Relaxed point defects in Ca2Y3Ni10Al2 (Imm2)

Each is one defect in a periodic cell, named by the atoms that it adds and removes. Nearby atoms may have rearranged, and its site needn't be the most stable one. Unless it was free, the lattice is the bulk crystal's, which may come from another functional.

One interstitial He atom (Al2Ca2HeNi10Y3), relaxed in r2SCAN with the lattice free:
18
Lattice="5.2203 0 -0.0002 -2.61 -7.4629 -3.5722 0.0004 -14.9257 -14.2891" pbc="T T T"
Ca 2.626 -20.493 -16.284
Ni 1.387 -17.583 -15.144
Ni 3.864 -17.585 -15.145
He 0.015 -14.926 -14.006
Ni 2.626 -16.144 -13.019
Ni 2.626 -13.708 -13.019
Ca 0.016 -16.821 -12.712
Ni -1.395 -14.926 -11.124
Ni 1.429 -14.926 -11.125
Y 2.626 -12.482 -10.524
Al 0.016 -11.173 -9.735
Ni 0.017 -13.684 -9.566
Y 0.016 -9.906 -6.951
Ni 2.627 -8.705 -5.994
Y 0.017 -7.463 -4.746
Ni 1.254 -4.804 -4.428
Ni 3.997 -4.805 -4.428
Al 0.015 -3.753 -2.591
